Relaxed structures: P21/c Pd7Se2(10-1) on P-421c Pd4Se(001)

1 cell of Pd7Se2(10-1) on 2 of Pd4Se(001), with [010] along [100]; the film is strained by −1.4% and −2.0% in the plane and +2.5% along its normal. The learned potential PET-MAD placed the film on the substrate, for up to three pairs of terminations. DFT then relaxed up to 6 Å on each side of the interface, with the rest of the substrate held and the rest of the film rigid, and the same atoms of each slab alone.

The interface (75 Pd and 20 Se atoms), relaxed in r2SCAN+rVV10:
95
Lattice="5.255 0 0 0 10.5101 0 0 0 40.32" pbc="T T F"
Se 2.626 2.629 7.161
Se 2.626 7.884 7.161
Pd 3.776 0.738 8.182
Pd 1.49 4.529 8.184
Pd 3.776 5.993 8.182
Pd 1.49 9.784 8.184
Pd 1.197 1.897 9.021
Pd 4.065 3.366 9.017
Pd 1.197 7.152 9.021
Pd 4.065 8.622 9.017
Se 0 0.002 10.018
Se 0 5.257 10.018
Pd 3.296 1.252 10.9
Pd 1.959 4.01 10.902
Pd 3.296 6.507 10.9
Pd 1.959 9.265 10.902
Pd 0.676 1.411 11.946
Pd 4.578 3.844 11.948
Pd 0.676 6.666 11.946
Pd 4.578 9.099 11.948
Se 2.627 2.627 12.828
Se 2.627 7.882 12.828
Pd 3.845 0.674 13.708
Pd 1.41 4.581 13.708
Pd 3.845 5.929 13.708
Pd 1.41 9.836 13.708
Pd 1.218 1.953 14.786
Pd 4.037 3.302 14.786
Pd 1.218 7.208 14.786
Pd 4.037 8.557 14.786
Se 0.012 10.499 15.635
Se 5.196 5.309 15.693
Pd 1.94 4.059 16.433
Pd 3.264 1.204 16.498
Pd 3.249 6.528 16.627
Pd 1.941 9.289 16.586
Pd 0.595 1.439 17.547
Pd 0.601 6.88 17.558
Pd 4.593 3.963 17.722
Pd 4.554 9.282 17.652
Se 2.599 2.656 18.347
Se 2.661 7.965 18.615
Pd 1.552 4.883 19.09
Pd 3.836 0.841 19.522
Pd 4.023 6.109 19.528
Pd 1.37 9.979 19.461
Pd 0.903 2.346 20.116
Pd 3.545 3.502 20.403
Pd 1.154 7.245 20.367
Pd 4.184 8.798 20.364
Pd 0.338 4.78 21.458
Se 1.605 0.534 21.678
Pd 2.728 5.813 22.061
Pd 2.424 8.644 22.347
Pd 4.736 1.962 22.383
Pd 2.068 2.973 22.68
Pd 4.962 7.15 22.691
Pd 5.09 9.799 22.676
Se 4.113 4.18 23.251
Pd 2.93 0.517 23.788
Se 1.641 7.144 24.181
Pd 0.861 4.627 24.648
Pd 0.715 1.794 24.839
Pd 3.732 8.448 24.851
Pd 3.388 5.688 25.129
Pd 1.13 9.452 25.114
Pd 3.462 2.871 25.346
Se 4.365 0.171 25.735
Pd 0.29 7.003 26.274
Se 1.527 3.26 26.771
Pd 2.409 0.636 27.142
Pd 4.732 4.501 27.328
Pd 2.507 8.324 27.325
Pd 5.135 1.681 27.648
Pd 2.104 5.504 27.645
Pd 5.035 9.368 27.827
Se 4.191 6.649 28.348
Pd 2.917 3.097 28.778
Se 1.746 9.794 29.222
Pd 0.963 7.207 29.606
Pd 3.785 0.554 29.806
Pd 0.589 4.426 29.848
Pd 1.132 1.552 30.069
Pd 3.56 8.309 30.056
Pd 3.126 5.593 30.542
Se 4.295 2.781 30.793
Pd 0.434 9.576 31.261
Pd 2.23 3.2 32.02
Pd 5.046 7.059 32.215
Pd 2.571 0.405 32.299
Pd 4.907 4.348 32.544
Pd 2.402 8.008 32.45
Pd 5.18 1.453 32.621
Se 1.801 5.629 32.656
Se 4.256 9.402 33.201

The strained slab of P21/c Pd7Se2(10-1) alone (35 Pd and 10 Se atoms), relaxed in r2SCAN+rVV10:
45
Lattice="5.255 0 0 0 10.5101 0 0 0 25.6" pbc="T T F"
Pd 0.303 4.594 6.872
Se 1.517 0.529 7.135
Pd 4.781 1.872 7.824
Pd 2.471 8.562 7.837
Pd 2.478 5.798 7.881
Pd 2.089 2.849 8.004
Pd 5.102 9.622 8.172
Pd 4.956 6.916 8.338
Se 4.067 4.106 8.563
Pd 2.92 0.455 9.168
Se 1.642 7.224 9.73
Pd 0.766 4.601 10.075
Pd 0.769 1.81 10.282
Pd 3.719 8.477 10.363
Pd 3.331 5.688 10.644
Pd 1.105 9.509 10.626
Pd 3.481 2.888 10.785
Se 4.317 0.263 11.171
Pd 0.261 7.013 11.769
Se 1.521 3.279 12.207
Pd 2.388 0.649 12.619
Pd 4.711 4.514 12.804
Pd 2.487 8.337 12.801
Pd 5.115 1.694 13.124
Pd 2.084 5.518 13.121
Pd 5.014 9.381 13.303
Se 4.171 6.662 13.824
Pd 2.897 3.11 14.254
Se 1.725 9.807 14.698
Pd 0.943 7.221 15.082
Pd 3.764 0.567 15.283
Pd 0.568 4.439 15.324
Pd 1.111 1.565 15.545
Pd 3.54 8.322 15.532
Pd 3.105 5.606 16.018
Se 4.274 2.794 16.269
Pd 0.413 9.589 16.738
Pd 2.209 3.213 17.496
Pd 5.025 7.072 17.691
Pd 2.551 0.418 17.776
Pd 2.381 8.021 17.926
Pd 4.886 4.361 18.021
Pd 5.159 1.466 18.098
Se 1.78 5.642 18.132
Se 4.235 9.415 18.677

The interface (75 Pd and 20 Se atoms), relaxed in r2SCAN+rVV10:
95
Lattice="5.255 0 0 0 10.5101 0 0 0 40.32" pbc="T T F"
Se 2.626 2.629 7.078
Se 2.626 7.884 7.078
Pd 3.776 0.738 8.1
Pd 1.49 4.529 8.101
Pd 3.776 5.993 8.1
Pd 1.49 9.784 8.101
Pd 1.197 1.897 8.939
Pd 4.065 3.366 8.935
Pd 1.197 7.152 8.939
Pd 4.065 8.622 8.935
Se 0 0.002 9.935
Se 0 5.257 9.935
Pd 3.296 1.252 10.818
Pd 1.959 4.01 10.819
Pd 3.296 6.507 10.818
Pd 1.959 9.265 10.819
Pd 0.676 1.411 11.863
Pd 4.578 3.844 11.865
Pd 0.676 6.666 11.863
Pd 4.578 9.099 11.865
Se 2.627 2.627 12.745
Se 2.627 7.882 12.745
Pd 3.845 0.674 13.625
Pd 1.41 4.581 13.625
Pd 3.845 5.929 13.625
Pd 1.41 9.836 13.625
Pd 1.218 1.953 14.704
Pd 4.037 3.302 14.704
Pd 1.218 7.208 14.704
Pd 4.037 8.557 14.704
Se 0.001 10.509 15.542
Se 5.247 5.262 15.602
Pd 3.288 1.237 16.446
Pd 1.964 9.3 16.447
Pd 1.939 4.024 16.459
Pd 3.294 6.493 16.491
Pd 0.643 1.381 17.465
Pd 0.662 6.772 17.486
Pd 4.596 9.232 17.534
Pd 4.566 3.853 17.576
Se 2.649 2.57 18.418
Se 2.664 7.971 18.425
Pd 1.38 4.667 19.177
Pd 3.977 6.022 19.325
Pd 1.389 9.903 19.399
Pd 3.825 0.717 19.452
Pd 0.898 2.018 20.066
Pd 4.276 8.641 20.195
Pd 1.323 7.172 20.253
Pd 3.88 3.524 20.459
Se 1.817 4.533 21.541
Pd 5.19 0.198 21.952
Pd 2.762 1.449 21.973
Pd 5.009 5.795 22.03
Pd 2.221 9.206 21.957
Pd 0.345 2.901 22.523
Pd 2.525 6.573 22.649
Se 4.505 8.262 22.59
Pd 3.247 3.86 23.404
Se 1.801 0.146 23.866
Pd 0.819 7.818 24.422
Pd 4.006 1.28 24.465
Pd 0.954 5.048 24.475
Pd 3.431 8.977 24.745
Pd 1.407 2.318 24.941
Pd 3.734 6.165 25.113
Se 4.555 3.517 25.446
Pd 0.481 10.278 25.917
Se 1.747 6.589 26.424
Pd 2.624 3.942 26.904
Pd 2.723 1.133 27.038
Pd 4.948 7.819 27.041
Pd 0.096 4.999 27.361
Pd 2.32 8.823 27.359
Pd 5.25 2.176 27.54
Se 4.364 10.045 27.946
Pd 3.15 6.347 28.45
Se 1.924 2.597 28.982
Pd 1.105 10.498 29.34
Pd 3.971 3.845 29.529
Pd 0.93 7.665 29.549
Pd 3.677 1.038 29.818
Pd 1.325 4.853 29.803
Pd 3.647 8.747 30.092
Se 4.512 6.092 30.497
Pd 0.537 2.372 30.993
Se 1.65 9.225 31.501
Pd 2.516 6.427 31.793
Pd 2.698 3.726 32.034
Pd 4.975 10.464 32.175
Pd 2.433 0.925 32.286
Pd 0.055 7.57 32.327
Pd 0.079 4.769 32.369
Se 4.388 2.304 33.004
Pd 3.085 8.765 33.273

The strained slab of P21/c Pd7Se2(10-1) alone (35 Pd and 10 Se atoms), relaxed in r2SCAN+rVV10:
45
Lattice="5.255 0 0 0 10.5101 0 0 0 25.6" pbc="T T F"
Se 1.807 3.879 6.897
Se 4.585 7.667 7.412
Pd 2.748 1.337 7.501
Pd 2.478 8.936 7.608
Pd 5.192 5.288 7.657
Pd 0.144 2.379 7.842
Pd 2.584 6.202 7.909
Pd 5.053 10.073 8.109
Pd 3.247 3.708 8.856
Se 1.875 0.016 9.316
Pd 0.699 7.686 9.53
Pd 3.955 1.244 10.058
Pd 1.12 5.005 10.057
Pd 1.349 2.251 10.289
Pd 3.45 8.919 10.274
Pd 3.768 6.117 10.475
Se 4.562 3.546 10.892
Pd 0.506 10.223 11.33
Se 1.746 6.678 11.77
Pd 2.612 3.927 12.332
Pd 2.706 1.136 12.463
Pd 4.931 7.823 12.466
Pd 0.079 5.003 12.786
Pd 2.303 8.827 12.783
Pd 5.233 2.18 12.965
Se 4.347 10.049 13.371
Pd 3.133 6.351 13.874
Se 1.907 2.6 14.407
Pd 1.088 10.502 14.765
Pd 3.954 3.848 14.954
Pd 0.913 7.669 14.973
Pd 3.66 1.042 15.243
Pd 1.308 4.857 15.227
Pd 3.63 8.751 15.516
Se 4.495 6.096 15.922
Pd 0.52 2.376 16.418
Se 1.633 9.229 16.925
Pd 2.499 6.431 17.218
Pd 2.681 3.729 17.458
Pd 4.958 10.468 17.6
Pd 2.416 0.929 17.71
Pd 0.062 4.773 17.794
Pd 0.038 7.574 17.751
Se 4.371 2.307 18.428
Pd 3.068 8.769 18.698

The interface (75 Pd and 20 Se atoms), relaxed in r2SCAN+rVV10:
95
Lattice="5.255 0 0 0 10.5101 0 0 0 40.32" pbc="T T F"
Se 2.626 2.629 7.257
Se 2.626 7.884 7.257
Pd 3.776 0.738 8.279
Pd 1.49 4.529 8.28
Pd 3.776 5.993 8.279
Pd 1.49 9.784 8.28
Pd 1.197 1.897 9.118
Pd 4.065 3.366 9.114
Pd 1.197 7.152 9.118
Pd 4.065 8.622 9.114
Se 0 0.002 10.114
Se 0 5.257 10.114
Pd 3.296 1.252 10.997
Pd 1.959 4.01 10.998
Pd 3.296 6.507 10.997
Pd 1.959 9.265 10.998
Pd 0.676 1.411 12.042
Pd 4.578 3.844 12.045
Pd 0.676 6.666 12.042
Pd 4.578 9.099 12.045
Se 2.627 2.627 12.924
Se 2.627 7.882 12.924
Pd 3.845 0.674 13.804
Pd 1.41 4.581 13.804
Pd 3.845 5.929 13.804
Pd 1.41 9.836 13.804
Pd 1.218 1.953 14.883
Pd 4.037 3.302 14.883
Pd 1.218 7.208 14.883
Pd 4.037 8.557 14.883
Se 5.246 5.266 15.726
Se 0.066 10.443 15.808
Pd 3.304 1.183 16.512
Pd 1.97 4.051 16.53
Pd 3.308 6.47 16.631
Pd 1.977 9.227 16.816
Pd 4.615 3.861 17.689
Pd 0.673 6.581 17.711
Pd 4.61 8.956 17.737
Pd 0.636 1.285 17.855
Se 2.615 2.635 18.416
Se 2.724 7.671 18.686
Pd 3.433 0.421 19.169
Pd 1.498 4.535 19.336
Pd 3.968 5.793 19.75
Pd 1.096 9.688 19.791
Pd 4.104 3.045 20.335
Pd 1.113 6.97 20.422
Pd 1.458 2.051 20.642
Pd 3.915 8.594 20.718
Se 4.793 0.683 21.125
Pd 0.482 4.597 21.744
Se 1.916 8.475 22.229
Pd 2.773 0.499 22.606
Pd 2.752 3.332 22.742
Pd 5.042 7.147 22.822
Pd 2.429 6.138 22.932
Pd 0.179 9.913 23.144
Pd 0.046 2.194 23.216
Se 4.392 4.906 23.67
Pd 3.255 8.598 24.241
Se 1.991 1.841 24.703
Pd 1.129 4.445 25.037
Pd 4.058 0.62 25.298
Pd 1.075 7.233 25.267
Pd 3.69 3.394 25.588
Pd 1.451 10.078 25.601
Pd 3.801 6.196 25.771
Se 4.686 8.845 26.194
Pd 0.614 2.065 26.725
Se 1.849 5.782 27.203
Pd 2.74 8.428 27.607
Pd 2.839 0.74 27.789
Pd 5.063 4.563 27.792
Pd 2.436 3.559 28.11
Pd 0.212 7.383 28.112
Pd 0.139 10.175 28.229
Se 4.512 2.403 28.782
Pd 3.235 5.964 29.245
Se 2.009 9.851 29.805
Pd 1.313 1.822 30.009
Pd 4.11 8.526 30.192
Pd 0.905 4.641 30.312
Pd 3.941 0.722 30.496
Pd 1.469 7.579 30.517
Pd 3.427 3.471 30.973
Se 4.63 6.333 31.242
Pd 0.669 10.02 31.873
Pd 2.568 5.894 32.448
Pd 0.143 2.105 32.455
Pd 3.057 8.866 32.626
Pd 2.766 1.096 32.795
Pd 5.24 4.757 33
Pd 0.3 7.618 33.03
Se 2.142 3.441 33.1

The strained slab of P21/c Pd7Se2(10-1) alone (35 Pd and 10 Se atoms), relaxed in r2SCAN+rVV10:
45
Lattice="5.255 0 0 0 10.5101 0 0 0 25.6" pbc="T T F"
Se 4.294 1.379 7.009
Pd 0.639 4.338 7.429
Se 1.794 8.44 7.587
Pd 3.021 3.181 8.208
Pd 2.515 0.361 8.283
Pd 5.077 7.21 8.341
Pd 5.236 9.98 8.428
Pd 2.378 6.146 8.477
Pd 0.258 2.149 8.946
Se 4.401 5.007 9.083
Pd 3.189 8.583 9.635
Se 2.099 1.87 10.423
Pd 1.167 4.444 10.516
Pd 4.105 0.576 10.836
Pd 1.087 7.233 10.788
Pd 3.762 3.474 11.1
Pd 1.438 10.052 11.06
Pd 3.798 6.24 11.307
Se 4.637 8.799 11.645
Pd 0.607 2.055 12.279
Se 1.842 5.782 12.714
Pd 2.733 8.428 13.118
Pd 2.831 0.74 13.3
Pd 5.056 4.563 13.303
Pd 2.428 3.56 13.621
Pd 0.204 7.383 13.623
Pd 0.131 10.175 13.74
Se 4.505 2.404 14.293
Pd 3.228 5.964 14.756
Se 2.002 9.852 15.316
Pd 1.306 1.822 15.52
Pd 4.103 8.527 15.703
Pd 0.898 4.642 15.823
Pd 3.933 0.723 16.007
Pd 1.462 7.579 16.028
Pd 3.42 3.471 16.484
Se 4.622 6.333 16.753
Pd 0.661 10.021 17.384
Pd 0.135 2.105 17.966
Pd 2.561 5.894 17.959
Pd 3.05 8.866 18.137
Pd 2.759 1.097 18.306
Pd 5.232 4.757 18.511
Pd 0.292 7.618 18.541
Se 2.135 3.441 18.611
